Relaxed structures: R-3m Sr2NBr(0001) on P63/mmc MoTe2(0001)

6 cells of Sr2NBr(0001) on 8 of MoTe2(0001), with [1-100] along [11-20]; the film is strained by +4.4% and +4.4% in the plane and −2.5% along its normal. The learned potential PET-MAD placed the film on the substrate, for up to three pairs of terminations. DFT then relaxed up to 6 Å on each side of the interface, with the rest of the substrate held and the rest of the film rigid, and the same atoms of each slab alone.

The interface (18 Br, 32 Mo, 18 N, 36 Sr and 64 Te atoms), relaxed in r2SCAN+rVV10:
168
Lattice="7.0916 0 0 0 12.2831 0 0 0 64" pbc="T T F"
Te 1.768 1.024 7.329
Te 5.314 1.024 7.329
Te 3.541 4.094 7.329
Te 7.087 4.094 7.329
Te 1.768 7.165 7.329
Te 5.314 7.165 7.329
Te 3.541 10.236 7.329
Te 7.087 10.236 7.329
Mo 3.539 2.048 9.119
Mo 7.085 2.048 9.119
Mo 1.766 5.119 9.119
Mo 5.312 5.119 9.119
Mo 3.539 8.19 9.119
Mo 7.085 8.19 9.119
Mo 1.766 11.26 9.119
Mo 5.312 11.26 9.119
Te 1.767 1.024 10.913
Te 5.313 1.024 10.913
Te 3.54 4.094 10.913
Te 7.086 4.094 10.913
Te 1.767 7.165 10.913
Te 5.313 7.165 10.913
Te 3.54 10.236 10.913
Te 7.086 10.236 10.913
Te 0 2.047 14.39
Te 3.546 2.047 14.39
Te 1.773 5.118 14.39
Te 5.319 5.118 14.39
Te 0 8.189 14.39
Te 3.546 8.189 14.39
Te 1.773 11.259 14.39
Te 5.319 11.259 14.39
Mo 1.773 1.024 16.186
Mo 5.319 1.024 16.186
Mo 0 4.094 16.186
Mo 3.546 4.094 16.186
Mo 1.773 7.165 16.186
Mo 5.319 7.165 16.186
Mo 0 10.236 16.186
Mo 3.546 10.236 16.186
Te 0 2.047 17.981
Te 3.546 2.047 17.981
Te 1.773 5.118 17.981
Te 5.319 5.118 17.981
Te 0 8.189 17.981
Te 3.546 8.189 17.981
Te 1.773 11.259 17.981
Te 5.319 11.259 17.981
Te 1.773 1.024 21.51
Te 5.319 1.024 21.51
Te 0 4.094 21.51
Te 3.546 4.094 21.51
Te 1.773 7.165 21.51
Te 5.319 7.165 21.51
Te 0 10.236 21.51
Te 3.546 10.236 21.51
Mo 0 2.047 23.305
Mo 3.546 2.047 23.305
Mo 1.773 5.118 23.305
Mo 5.319 5.118 23.305
Mo 0 8.189 23.305
Mo 3.546 8.189 23.305
Mo 1.773 11.259 23.305
Mo 5.319 11.259 23.305
Te 1.773 1.024 25.101
Te 5.319 1.024 25.101
Te 0 4.094 25.101
Te 3.546 4.094 25.101
Te 1.773 7.165 25.101
Te 5.319 7.165 25.101
Te 0 10.236 25.101
Te 3.546 10.236 25.101
Te 0.007 2.05 28.607
Te 3.549 2.049 28.606
Te 1.778 5.117 28.599
Te 5.325 5.109 28.596
Te 0.001 8.191 28.582
Te 3.551 8.191 28.58
Te 1.779 11.268 28.593
Te 5.325 11.274 28.59
Mo 1.778 1.026 30.402
Mo 5.324 1.029 30.399
Mo 0.005 4.098 30.398
Mo 3.553 4.097 30.397
Mo 1.777 7.178 30.377
Mo 5.32 7.163 30.374
Mo 0 10.238 30.377
Mo 3.558 10.236 30.376
Te 0.005 2.051 32.197
Te 3.55 2.051 32.197
Te 1.781 5.142 32.172
Te 5.324 5.128 32.188
Te 3.555 8.191 32.17
Te 7.086 8.191 32.163
Te 1.781 11.242 32.164
Te 5.324 11.257 32.181
Br 1.473 4.037 35.744
Br 1.511 8.156 35.724
Br 1.463 12.279 35.747
Sr 2.641 2.015 37.746
Sr 2.642 6.104 37.731
Sr 2.639 10.212 37.731
Sr 6.341 4.059 37.842
Sr 6.35 8.157 37.828
Sr 6.337 12.255 37.845
N 0.346 2.017 39.126
N 3.931 4.064 39.072
N 0.352 6.112 39.108
N 3.935 8.157 39.069
N 0.351 10.202 39.109
N 3.928 12.251 39.07
Sr 5.069 2.017 40.364
Sr 1.568 4.064 40.395
Sr 5.069 6.114 40.354
Sr 1.571 8.157 40.388
Sr 5.068 10.199 40.354
Sr 1.567 12.25 40.395
Br 2.73 2.015 42.624
Br 6.276 4.063 42.624
Br 2.73 6.11 42.624
Br 6.276 8.157 42.624
Br 2.73 10.204 42.624
Br 6.276 12.251 42.624
Sr 0.366 2.015 44.874
Sr 3.912 4.063 44.874
Sr 0.366 6.11 44.874
Sr 3.912 8.157 44.874
Sr 0.366 10.204 44.874
Sr 3.912 12.251 44.874
N 5.094 2.015 46.173
N 1.548 4.063 46.173
N 5.094 6.11 46.173
N 1.548 8.157 46.173
N 5.094 10.204 46.173
N 1.548 12.251 46.173
Sr 2.73 2.015 47.471
Sr 6.276 4.063 47.471
Sr 2.73 6.11 47.471
Sr 6.276 8.157 47.471
Sr 2.73 10.204 47.471
Sr 6.276 12.251 47.471
Br 0.366 2.015 49.722
Br 3.912 4.063 49.722
Br 0.366 6.11 49.722
Br 3.912 8.157 49.722
Br 0.366 10.204 49.722
Br 3.912 12.251 49.722
Sr 5.127 2.013 52.004
Sr 1.526 4.062 51.965
Sr 5.127 6.108 52.004
Sr 1.526 8.157 51.965
Sr 5.127 10.202 52.004
Sr 1.526 12.251 51.965
N 2.747 2.016 53.238
N 2.747 6.11 53.238
N 2.747 10.205 53.238
N 6.252 4.061 53.288
N 6.252 8.156 53.288
N 6.252 12.25 53.288
Sr 3.846 4.058 54.521
Sr 3.846 8.153 54.521
Sr 3.846 12.247 54.521
Sr 0.468 2.015 54.643
Sr 0.468 6.109 54.643
Sr 0.468 10.203 54.643
Br 1.621 4.064 56.646
Br 1.621 8.158 56.646
Br 1.621 12.253 56.646

The strained slab of R-3m Sr2NBr(0001) alone (18 Br, 18 N and 36 Sr atoms), relaxed in r2SCAN+rVV10:
72
Lattice="7.0916 0 0 0 12.2831 0 0 0 34.56" pbc="T T F"
Br 1.482 4.063 6.808
Br 1.476 8.162 6.808
Br 1.476 12.255 6.809
Sr 2.633 2.018 8.816
Sr 2.63 6.114 8.814
Sr 2.633 10.207 8.815
Sr 6.348 4.064 8.932
Sr 6.343 8.153 8.929
Sr 6.347 12.249 8.932
N 0.352 2.019 10.216
N 3.936 4.065 10.169
N 0.348 6.112 10.21
N 3.934 8.158 10.164
N 0.349 10.205 10.213
N 3.936 12.253 10.167
Sr 5.068 2.015 11.453
Sr 1.578 4.06 11.49
Sr 5.063 6.106 11.454
Sr 1.576 8.158 11.487
Sr 5.067 10.201 11.452
Sr 1.579 12.253 11.489
Br 2.734 2.015 13.73
Br 6.279 4.063 13.73
Br 2.734 6.11 13.73
Br 6.279 8.157 13.73
Br 2.734 10.204 13.73
Br 6.279 12.251 13.73
Sr 0.37 2.015 15.981
Sr 3.916 4.063 15.981
Sr 0.37 6.11 15.981
Sr 3.916 8.157 15.981
Sr 0.37 10.204 15.981
Sr 3.916 12.251 15.981
N 5.098 2.015 17.279
N 1.552 4.063 17.279
N 5.098 6.11 17.279
N 1.552 8.157 17.279
N 5.098 10.204 17.279
N 1.552 12.251 17.279
Sr 2.734 2.015 18.578
Sr 6.279 4.063 18.578
Sr 2.734 6.11 18.578
Sr 6.279 8.157 18.578
Sr 2.734 10.204 18.578
Sr 6.279 12.251 18.578
Br 0.37 2.015 20.828
Br 3.916 4.063 20.828
Br 0.37 6.11 20.828
Br 3.916 8.157 20.828
Br 0.37 10.204 20.828
Br 3.916 12.251 20.828
Sr 5.13 2.013 23.111
Sr 1.53 4.062 23.072
Sr 5.13 6.107 23.111
Sr 1.53 8.156 23.072
Sr 5.13 10.202 23.111
Sr 1.53 12.251 23.072
N 2.751 2.016 24.344
N 2.751 6.11 24.344
N 2.751 10.204 24.344
N 6.255 4.061 24.395
N 6.255 8.156 24.395
N 6.255 12.25 24.395
Sr 3.849 4.058 25.627
Sr 3.849 8.152 25.627
Sr 3.849 12.247 25.627
Sr 0.471 2.015 25.75
Sr 0.471 6.109 25.75
Sr 0.471 10.203 25.75
Br 1.624 4.064 27.752
Br 1.624 8.158 27.752
Br 1.624 12.253 27.752
